Relaxed crystal structures

MgScS2 (Fd-3m), relaxed in r2SCAN+rVV10:
{"group": "Fd-3m", "origin": 2, "cell": {"a": 10.382}, "sites": [["Mg", "16c", 0, 0, 0], ["Sc", "16d", 0.5, 0.5, 0.5], ["S", "32e", 0.2474, 0.2474, 0.2474]]}

MgSc6S8 (Fm-3m), relaxed in r2SCAN+rVV10:
{"group": "Fm-3m", "cell": {"a": 10.356}, "sites": [["Mg", "4a", 0, 0, 0], ["Sc", "24d", 0, 0.25, 0.25], ["S", "8c", 0.25, 0.25, 0.25], ["S", "24e", 0.248, 0, 0]]}

Sc6CrS8 (I4/mmm), relaxed in r2SCAN+rVV10:
{"group": "I4/mmm", "cell": {"a": 7.279, "c": 10.396}, "sites": [["Sc", "4c", 0, 0.5, 0], ["Sc", "8f", 0.25, 0.25, 0.25], ["Cr", "2a", 0, 0, 0], ["S", "4d", 0, 0.5, 0.25], ["S", "4e", 0, 0, 0.2606], ["S", "8h", 0.2406, 0.2406, 0]]}

Sc6CrS8 (I4/mmm), relaxed in r2SCAN:
{"group": "I4/mmm", "cell": {"a": 7.304, "c": 10.442}, "sites": [["Sc", "4c", 0, 0.5, 0], ["Sc", "8f", 0.25, 0.25, 0.25], ["Cr", "2a", 0, 0, 0], ["S", "4d", 0, 0.5, 0.25], ["S", "4e", 0, 0, 0.259], ["S", "8h", 0.2401, 0.2401, 0]]}

CuSc6S8 (Fm-3m), relaxed in r2SCAN+rVV10:
{"group": "Fm-3m", "cell": {"a": 10.31}, "sites": [["Cu", "4a", 0, 0, 0], ["Sc", "24d", 0, 0.25, 0.25], ["S", "8c", 0.25, 0.25, 0.25], ["S", "24e", 0.2491, 0, 0]]}

Sc2HfS4 (C2/m), relaxed in r2SCAN+rVV10:
{"group": "C2/m", "cell": {"a": 12.006, "b": 3.642, "c": 6.319, "beta": 101.15}, "sites": [["Hf", "2d", 0.5, 0, 0.5], ["Sc", "4i", 0.2529, 0, 0.7554], ["S", "4i", 0.1227, 0, 0.372], ["S", "4i", 0.3753, 0, 0.1309]]}

Y2Sc3S6 (C2/m), relaxed in r2SCAN+rVV10:
{"group": "C2/m", "cell": {"a": 6.479, "b": 11.195, "c": 6.57, "beta": 109.16}, "sites": [["Y", "4g", 0, 0.1659, 0], ["Sc", "2c", 0, 0, 0.5], ["Sc", "4h", 0, 0.6633, 0.5], ["S", "4i", 0.2579, 0, 0.2604], ["S", "8j", 0.2538, 0.3346, 0.2649]]}

La2Sc3S6 (C2/m), relaxed in r2SCAN+rVV10:
{"group": "C2/m", "cell": {"a": 6.58, "b": 11.377, "c": 6.903, "beta": 108.5}, "sites": [["La", "4g", 0, 0.1663, 0], ["Sc", "2c", 0, 0, 0.5], ["Sc", "4h", 0, 0.6643, 0.5], ["S", "4i", 0.265, 0, 0.2775], ["S", "8j", 0.2586, 0.3357, 0.2818]]}

Pr2Sc3S6 (C2/m), relaxed in r2SCAN+rVV10:
{"group": "C2/m", "cell": {"a": 6.575, "b": 11.353, "c": 6.811, "beta": 108.67}, "sites": [["Pr", "4g", 0, 0.1661, 0], ["Sc", "2c", 0, 0, 0.5], ["Sc", "4h", 0, 0.6641, 0.5], ["S", "4i", 0.2653, 0, 0.274], ["S", "8j", 0.2577, 0.3359, 0.2796]]}

LaSc4S6 (C2), relaxed in r2SCAN+rVV10:
{"group": "C2", "cell": {"a": 6.493, "b": 11.213, "c": 6.612, "beta": 109.18}, "sites": [["La", "2a", 0, 0.1667, 0], ["Sc", "2a", 0, 0.8353, 0], ["Sc", "2b", 0, 0.0028, 0.5], ["Sc", "2b", 0, 0.3336, 0.5], ["Sc", "2b", 0, 0.6617, 0.5], ["S", "4c", 0.2579, 0.9906, 0.2629], ["S", "4c", 0.2684, 0.3386, 0.267], ["S", "4c", 0.2405, 0.669, 0.2656]]}

Ca3Sc2S5 (R-3m), relaxed in r2SCAN:
{"group": "R-3m", "cell": {"a": 3.847, "c": 47.98}, "sites": [["Ca", "3a", 0, 0, 0], ["Ca", "6c", 0, 0, 0.2015], ["Sc", "6c", 0, 0, 0.3989], ["S", "6c", 0, 0, 0.0961], ["S", "6c", 0, 0, 0.2981], ["S", "3b", 0, 0, 0.5]]}

Ca3Sc2S5 (R-3m), relaxed in r2SCAN+rVV10:
{"group": "R-3m", "cell": {"a": 3.833, "c": 47.817}, "sites": [["Ca", "3a", 0, 0, 0], ["Ca", "6c", 0, 0, 0.2015], ["Sc", "6c", 0, 0, 0.3989], ["S", "6c", 0, 0, 0.0961], ["S", "6c", 0, 0, 0.2981], ["S", "3b", 0, 0, 0.5]]}

Ca3Sc2S5 (P63/mmc), relaxed in r2SCAN+rVV10:
{"group": "P6_3/mmc", "cell": {"a": 3.858, "c": 31.922}, "sites": [["Ca", "2a", 0, 0, 0], ["Ca", "4f", "2/3", "1/3", 0.1043], ["Sc", "4f", "1/3", "2/3", 0.2028], ["S", "4f", "1/3", "2/3", 0.0526], ["S", "4e", 0, 0, 0.1578], ["S", "2d", "2/3", "1/3", 0.25]]}

Ca3Sc2S5 (C2/m), relaxed in r2SCAN+rVV10:
{"group": "C2/m", "cell": {"a": 6.639, "b": 19.198, "c": 6.737, "beta": 109.29}, "sites": [["Ca", "2c", 0, 0, 0.5], ["Ca", "2b", 0, 0.5, 0], ["Ca", "4g", 0, 0.1005, 0], ["Ca", "4g", 0, 0.2974, 0], ["Sc", "4h", 0, 0.2026, 0.5], ["Sc", "4h", 0, 0.3982, 0.5], ["S", "4i", 0.2644, 0, 0.2634], ["S", "8j", 0.2565, 0.1996, 0.2687], ["S", "8j", 0.2491, 0.3962, 0.2632]]}

Ca3Sc2S5 (C2/m), relaxed in r2SCAN+rVV10:
{"group": "C2/m", "cell": {"a": 33.275, "b": 3.83, "c": 6.735, "beta": 109.12}, "sites": [["Ca", "2c", 0, 0, 0.5], ["Ca", "2b", 0, 0.5, 0], ["Ca", "4i", 0.1029, 0, 0.0045], ["Ca", "4i", 0.2994, 0, 0.0006], ["Sc", "4i", 0.2009, 0, 0.5014], ["Sc", "4i", 0.3976, 0, 0.4996], ["S", "4i", 0.054, 0, 0.2635], ["S", "4i", 0.2511, 0, 0.2681], ["S", "4i", 0.4469, 0, 0.2549], ["S", "4i", 0.6531, 0, 0.2717], ["S", "4i", 0.8496, 0, 0.2685]]}
